Relaxed surfaces of Ta4Nb5W2 (P-1)

Miller indices refer to the conventional cell with roughly a = 2.8 Å, b = 7.2 Å, c = 9.7 Å, alpha = 92.7°, beta = 95.9°, gamma = 97.5°. A slab's termination, or an adsorbate's site, needn't be the most stable one. Unless it was free, the lattice is the bulk crystal's, which may come from another functional.

A (11-2) slab with Nb5Ta6 beyond the crystal's formula (50 Nb, 42 Ta and 18 W atoms), relaxed in r2SCAN:
110
Lattice="10.6692 0 0 4.103 15.547 0 0 0 24.3207" pbc="T T F"
Nb 7.989 0.759 7.547
Nb 7.701 3.532 7.535
Nb 4.77 7.122 7.536
Nb 10.031 8.43 7.55
Nb 9.737 11.311 7.539
Ta 4.325 12.643 7.538
Nb 6.823 14.906 7.538
Ta 5.155 1.44 7.588
Ta 10.523 2.88 7.586
Nb 4.991 4.241 7.593
Ta 2.219 4.909 7.556
Ta 7.544 6.358 7.582
Nb 12.708 7.739 7.567
Ta 7.216 9.185 7.586
Ta 12.561 10.581 7.583
Nb 7.046 11.996 7.59
Ta 12.3 13.476 7.645
Ta 9.512 14.15 7.581
Nb 4.097 15.501 7.577
W 2.505 2.17 7.711
W 10.25 5.681 7.723
W 4.559 9.922 7.706
Nb 3.957 0.369 9.84
Nb 9.222 1.753 9.827
Ta 6.439 2.495 9.837
Nb 8.96 4.583 9.814
Ta 3.5 5.99 9.814
Ta 8.768 7.423 9.824
Nb 6.007 8.134 9.832
Nb 11.265 9.517 9.827
Ta 8.487 10.266 9.833
Ta 3.091 11.696 9.836
Nb 10.989 12.352 9.798
Ta 5.556 13.757 9.81
Ta 10.831 15.192 9.795
Nb 1.25 1.054 9.855
W 3.742 3.204 9.858
Ta 1.055 3.914 9.87
Nb 6.252 5.309 9.869
W 11.482 6.714 9.872
Nb 3.295 8.826 9.854
W 5.79 10.966 9.853
Nb 8.297 13.083 9.876
W 13.546 14.498 9.862
Ta 7.977 0.689 12.14
Nb 5.212 1.432 12.147
Nb 10.209 5.644 12.134
Ta 4.73 7.043 12.146
Ta 10.03 8.466 12.145
Nb 7.257 9.214 12.147
Nb 4.54 9.897 12.15
Nb 12.254 13.414 12.116
Nb 2.501 2.116 12.171
Nb 10.454 2.799 12.174
Ta 7.681 3.547 12.176
W 4.985 4.249 12.151
Ta 2.311 4.969 12.174
Nb 7.502 6.369 12.187
W 2.057 7.764 12.17
Nb 12.499 10.58 12.174
Ta 9.734 11.324 12.18
W 7.035 12.025 12.155
Ta 4.359 12.747 12.164
Nb 9.56 14.146 12.205
Ta 6.785 14.812 12.157
W 4.11 15.535 12.165
W 6.229 5.299 14.449
Nb 13.517 14.477 14.444
Ta 3.951 0.316 14.484
W 1.251 1.047 14.467
Ta 9.224 1.746 14.488
Nb 6.446 2.496 14.494
Nb 3.747 3.187 14.466
Nb 1.035 3.878 14.489
Ta 8.943 4.589 14.497
Ta 3.541 6.023 14.506
Nb 11.459 6.704 14.452
Nb 8.751 7.429 14.507
Ta 5.986 8.099 14.451
W 3.299 8.809 14.463
Ta 11.272 9.518 14.484
Nb 8.488 10.26 14.494
Nb 5.792 10.958 14.466
Nb 3.084 11.644 14.48
Ta 10.983 12.368 14.526
W 8.268 13.062 14.458
Ta 5.589 13.803 14.51
Nb 10.825 15.207 14.523
W 2.483 2.091 16.615
W 7.461 6.332 16.597
W 4.536 9.843 16.609
Nb 10.665 0.017 16.73
Ta 5.15 1.431 16.738
Ta 10.495 2.827 16.734
Ta 10.167 5.655 16.739
Nb 2.051 7.772 16.728
Ta 7.188 9.133 16.734
Ta 12.555 10.573 16.733
Nb 7.047 12.059 16.744
Ta 12.302 13.41 16.74
Ta 9.514 14.084 16.675
Nb 7.974 0.702 16.782
Nb 7.68 3.583 16.771
Nb 5.003 4.274 16.754
Nb 2.272 4.891 16.785
Ta 4.823 7.104 16.765
Nb 10.01 8.481 16.786
Nb 9.722 11.253 16.773
Nb 4.321 12.654 16.783
Ta 6.819 14.917 16.782

A (11-2) slab (25 Nb, 20 Ta and 10 W atoms), relaxed in r2SCAN:
55
Lattice="8.0397 0 0 -2.7225 10.316 0 0 0 24.3207" pbc="T T F"
Nb -0.074 2.786 7.535
Nb 2.659 6.532 7.533
Ta 2.73 0.89 7.552
Nb 2.67 3.749 7.593
Ta 5.344 4.626 7.587
Ta -0.034 5.666 7.582
Nb 5.363 7.549 7.55
Ta 2.579 9.424 7.587
Nb -2.693 10.314 7.573
W 5.307 1.865 7.709
W -0.067 8.458 7.724
Ta 1.353 1.853 9.807
Nb 6.677 3.728 9.828
Ta 3.985 5.587 9.832
Ta -1.378 6.582 9.822
Nb 1.323 7.487 9.809
Nb 4.001 8.464 9.824
Ta 3.99 0.017 9.864
Nb 6.704 0.932 9.853
W 3.99 2.8 9.851
Nb 1.312 4.688 9.866
W -1.382 9.388 9.868
Ta 0.027 2.776 12.15
W 2.658 3.734 12.149
Nb 5.318 4.669 12.142
Ta 5.335 7.537 12.145
Nb -0.021 8.431 12.134
W 0.009 0.009 12.172
Ta 2.64 0.967 12.171
Nb 5.354 1.872 12.16
Nb -0.034 5.628 12.186
Ta 2.649 6.522 12.175
Nb 2.666 9.391 12.179
Nb 4.03 0.015 14.493
W 6.718 0.943 14.47
Ta 1.315 1.89 14.513
Nb 4.003 2.811 14.468
Ta 6.718 3.726 14.457
W 1.327 4.671 14.453
Nb 3.984 5.595 14.497
Nb -1.378 6.572 14.511
Ta 1.322 7.477 14.498
Ta 3.999 8.472 14.489
Nb -1.367 9.371 14.455
W 5.4 1.879 16.611
W 0.012 5.602 16.596
Nb 2.638 3.745 16.748
Ta 5.406 4.636 16.734
Ta -0.022 8.393 16.739
Ta 2.641 9.434 16.734
Nb 5.314 10.311 16.727
Nb 2.742 0.957 16.786
Ta -0.063 2.853 16.769
Nb 2.622 6.51 16.771
Nb 5.325 7.527 16.787
